Relaxed structures from a DFT study of interstitial Sn inside the layer in free-standing monolayer 1T-SnS2

They can include metastable forms and reference structures, such as a clean host or a free molecule. Learned potentials proposed many of the starting structures, and made any amorphous part.

A slab (S72Sn37, charge -1, net moment 1 μB), relaxed in rev-vdW-DF2:
109
Lattice="22.0974 0 0 -11.0487 19.1369 0 0 0 19" pbc="T T F"
S 10.767 16.77 7.435
S 2.08 1.166 7.779
S 20.047 1.199 7.811
S 9.156 13.745 7.92
S 9.213 1.055 8.032
S 12.892 1.058 8.029
S 16.538 1.051 8.02
S -0.019 4.235 8.036
S 3.693 4.285 7.98
S 7.388 4.258 7.99
S 11.057 4.252 8.009
S 14.717 4.254 8.002
S 18.411 4.279 8.009
S -1.843 7.435 8.021
S 1.835 7.441 8.009
S 5.518 7.436 7.982
S 9.215 7.433 7.984
S 12.892 7.437 8
S 16.579 7.444 8.011
S -3.678 10.632 8.017
S -0.003 10.636 8.021
S 3.662 10.625 7.999
S 7.34 10.616 7.969
S 11.051 10.612 7.974
S 14.744 10.636 8.012
S -5.516 13.834 8.029
S -1.834 13.816 8.035
S 1.82 13.818 8.025
S 5.495 13.813 7.996
S 12.909 13.757 7.982
S 0.002 17.008 8.04
S 3.667 17.009 8.04
S 7.304 17.03 8.025
S -7.213 17.134 8.04
S 5.552 1.057 8.059
S -3.666 17.008 8.068
Sn 11.064 19.038 8.146
Sn 11.048 12.745 9.441
Sn 9.167 15.855 9.381
Sn 7.4 0.001 9.542
Sn 11.051 -0.002 9.525
Sn -1.873 3.242 9.505
Sn 1.885 3.242 9.482
Sn 5.561 3.207 9.476
Sn 9.219 3.194 9.506
Sn 12.887 3.194 9.505
Sn 16.546 3.202 9.485
Sn -3.697 6.402 9.503
Sn 0.001 6.406 9.521
Sn 3.698 6.397 9.477
Sn 7.376 6.385 9.474
Sn 11.053 6.384 9.486
Sn 14.726 6.387 9.497
Sn -5.53 9.577 9.501
Sn -1.847 9.576 9.506
Sn 1.838 9.572 9.496
Sn 5.522 9.563 9.474
Sn 9.206 9.562 9.462
Sn 12.89 9.575 9.489
Sn 3.671 12.748 9.492
Sn 7.345 12.726 9.456
Sn -7.37 12.766 9.5
Sn -3.689 12.76 9.512
Sn -0.008 12.756 9.514
Sn -9.207 15.944 9.5
Sn -1.838 15.945 9.536
Sn 1.828 15.94 9.524
Sn 5.487 15.922 9.525
Sn 3.656 19.133 9.525
Sn 7.295 19.125 9.526
Sn -5.515 15.94 9.557
Sn -7.274 19.122 9.619
S 9.2 11.677 10.929
S 7.351 14.852 10.942
Sn -10.981 19.074 10.865
S 7.384 2.146 11.002
S 11.063 2.139 11
S 14.731 2.131 10.994
S 18.435 2.129 10.971
S 3.697 2.185 10.98
S -1.864 5.333 10.998
S 1.867 5.34 10.986
S 5.534 5.327 10.961
S 9.217 5.333 10.974
S 12.886 5.32 10.981
S 16.577 5.315 10.985
S -3.689 8.501 10.993
S 0.006 8.516 11.001
S 3.685 8.499 10.972
S 7.366 8.499 10.958
S 11.046 8.495 10.965
S 14.728 8.501 10.985
S -5.534 11.686 10.989
S -1.839 11.692 11.001
S 1.837 11.687 10.99
S 5.526 11.684 10.967
S 12.872 11.695 10.971
S -7.318 14.834 11.017
S 10.857 14.809 10.959
S -3.667 14.872 11.025
S 0.001 14.873 11.015
S 3.663 14.865 11.009
S -1.818 18.087 11.029
S 1.845 18.076 11.018
S 5.488 18.08 11.023
S -5.437 18.079 11.077
S -0.021 2.374 11.201
S 8.988 17.919 11.229
S -8.864 18.199 11.565

A slab (S72Sn37, charge -2), relaxed in rev-vdW-DF2:
109
Lattice="22.0974 0 0 -11.0487 19.1369 0 0 0 19" pbc="T T F"
S 2.184 0.922 7.503
S 10.736 16.793 7.471
S 20.054 1.223 7.861
S 9.162 13.752 7.918
S 9.246 1.046 8
S 5.608 1.059 7.984
S 12.898 1.06 8.009
S 16.548 1.051 8.005
S -0.201 4.321 8.047
S 3.738 4.296 7.976
S 7.399 4.267 7.983
S 11.063 4.26 8.001
S 14.714 4.274 8.013
S 1.817 7.434 8.015
S 5.515 7.435 7.992
S 9.21 7.434 7.989
S 12.897 7.447 8.018
S 16.572 7.448 8.047
S -3.681 10.639 8.041
S -0.005 10.635 8.026
S 3.66 10.628 7.991
S 7.339 10.615 7.966
S 11.055 10.618 7.984
S 14.743 10.637 8.035
S 12.908 13.74 7.98
S -5.498 13.818 8.034
S -1.831 13.804 8.031
S 1.829 13.816 8.014
S 5.493 13.807 7.979
S -3.629 16.993 8.038
S 0.024 17.006 8.022
S 3.666 17.006 8.019
S 7.305 17.032 8.008
S -7.169 17.074 8.002
S 18.404 4.278 8.079
S -1.85 7.453 8.072
Sn -10.972 19.083 8.131
Sn 7.35 12.732 9.443
Sn 11.05 12.761 9.445
Sn 9.182 15.883 9.368
Sn 3.781 0 9.5
Sn 7.402 0 9.501
Sn 11.058 0 9.501
Sn 14.717 0 9.501
Sn 18.365 0 9.5
Sn 1.852 3.162 9.504
Sn 5.548 3.191 9.454
Sn 9.221 3.191 9.483
Sn 12.886 3.196 9.496
Sn 16.543 3.209 9.497
Sn 3.677 6.354 9.486
Sn 7.361 6.375 9.479
Sn 11.046 6.388 9.491
Sn 14.723 6.395 9.523
Sn -5.532 9.586 9.531
Sn -1.848 9.573 9.534
Sn 1.837 9.551 9.493
Sn 5.516 9.551 9.468
Sn 9.201 9.564 9.464
Sn 12.886 9.586 9.505
Sn -0.003 12.749 9.508
Sn 3.674 12.742 9.476
Sn -7.371 12.782 9.513
Sn -3.687 12.762 9.521
Sn -5.5 15.945 9.547
Sn -1.828 15.946 9.519
Sn 1.837 15.941 9.506
Sn 5.495 15.928 9.503
Sn -9.195 15.973 9.493
Sn -1.867 3.256 9.632
Sn -3.699 6.405 9.555
Sn 0.002 6.377 9.553
Sn 0.076 0.055 10.864
S 9.199 11.685 10.926
S 7.357 14.859 10.921
S 3.878 2.063 10.999
S 7.42 2.144 10.964
S 11.072 2.132 10.98
S 14.715 2.132 10.984
S 18.354 2.105 10.992
S 5.55 5.32 10.966
S 9.218 5.334 10.969
S 12.878 5.322 10.986
S 16.542 5.33 11.02
S 1.859 5.396 11.018
S -3.709 8.522 11.032
S 0.006 8.519 11.013
S 3.694 8.5 10.963
S 7.367 8.499 10.957
S 11.044 8.503 10.972
S 14.708 8.51 11.007
S -5.534 11.701 11.008
S -1.839 11.702 11.01
S 1.849 11.69 10.981
S 5.524 11.689 10.951
S 12.865 11.703 10.983
S -7.311 14.841 11.023
S 10.849 14.817 10.951
S -3.651 14.869 11.018
S 0.015 14.877 11
S 3.666 14.863 10.988
S -5.441 18.076 11.017
S -1.803 18.091 11.003
S 1.849 18.076 10.994
S 5.5 18.086 10.997
S -1.887 5.387 11.081
S 9.007 17.914 11.139
S -0.312 2.344 11.529
S -8.866 18.212 11.492
